Relaxed point defects in AsK5Mo4O16 (P-1)

Each is one defect in a periodic cell, named by the atoms that it adds and removes. Nearby atoms may have rearranged, and its site needn't be the most stable one. Unless it was free, the lattice is the bulk crystal's, which may come from another functional.

One O vacancy (As4K20Mo16O63), relaxed in r2SCAN:
103
Lattice="-1.5 6.1579 8.778 4.6074 2.7813 17.9529 9.1913 21.4734 16.9334" pbc="T T T"
K 0.846 2.088 3.743
O 2.353 5.696 6.104
As 0.581 5.246 6.457
K 3.134 7.925 7.9
O 1.945 2.817 8.303
O 1.605 5.906 8.973
Mo 0.439 5.034 9.948
O 2.454 8.282 10.613
K 3.196 10.893 10.689
O -0.579 6.2 10.777
O 1.348 4.12 11.143
Mo 3.226 7.517 11.975
K 5.591 13.382 12.752
O 2.042 6.578 12.858
O 3.991 8.711 12.969
K 3.273 4.049 13.215
O 1.427 9.544 13.252
O 3.373 11.688 13.336
O 6.927 15.545 14.053
Mo 2.217 10.734 14.242
O 4.571 6.078 14.55
O 4.021 14.125 15.105
O 6.014 12.093 15.387
K 2.188 7.41 15.489
O 3.031 9.965 15.577
Mo 4.983 13.214 16.269
K 7.528 19.047 16.565
K 5.264 9.628 17.154
O 3.875 12.29 17.273
O 5.949 14.295 17.347
O 5.784 16.993 17.362
O 3.63 5.002 17.837
O 3.408 7.734 17.861
O 3.503 15.559 17.889
K 2.309 10.328 18.353
Mo 5.031 15.984 18.577
Mo 2.724 6.661 19.061
O 6.815 19.105 19.257
O 7.268 16.268 19.57
O 4.602 17.154 19.83
O 4.97 6.897 19.904
As 4.924 12.7 19.884
O 5.134 14.427 19.969
O 4.397 9.726 20.158
O 3.1 12.528 20.176
Mo 7.524 17.886 20.262
O 2.28 7.776 20.356
Mo 5.239 8.378 20.866
O 7.783 21.813 21.149
K 7.704 14.208 21.317
O 5.457 12.461 21.654
O 6.825 18.007 21.993
K 4.568 16.224 22.35
O 4.674 8.001 22.596
Mo 7.126 22.003 22.885
O 9.996 22.829 23.209
Mo 4.768 12.561 23.389
O 9.182 17.939 23.452
O 7.413 23.643 23.551
O 7.165 16.015 23.681
O 7.698 13.285 23.818
As 7.362 17.738 23.773
O 7.826 20.77 23.878
O 5.033 14.174 24.1
O 5.5 11.336 24.361
Mo 9.593 23.843 24.602
Mo 7.255 14.439 25.08
K 10.018 20.069 25.384
O 8.78 14.868 25.773
O 8.861 22.755 25.772
O 8.648 25.445 25.77
O 6.514 13.415 26.285
O 6.34 16.116 26.325
O 8.427 18.099 26.365
K 7.038 20.765 26.571
K 4.742 11.334 27.001
Mo 7.32 17.199 27.39
O 9.347 20.355 28.079
K 10.08 22.967 28.169
O 6.306 18.342 28.263
O 8.286 16.298 28.559
O 7.721 24.363 29.116
Mo 10.117 19.615 29.455
O 5.421 14.934 29.662
O 8.933 18.698 30.357
O 10.837 20.849 30.43
K 9.005 26.425 30.429
O 8.278 21.747 30.647
O 10.254 23.837 30.776
K 6.721 17.025 30.933
Mo 9.041 22.93 31.654
O 10.863 26.272 32.541
O 12.842 24.231 32.849
K 9.075 19.535 32.98
O 9.792 22.152 33.022
Mo 11.836 25.381 33.712
O 10.735 24.473 34.74
O 10.383 27.686 35.324
K 9.153 22.463 35.75
As 11.816 24.849 37.327
O 12.008 26.566 37.421
O 10.005 24.63 37.675
K 11.332 28.421 39.788
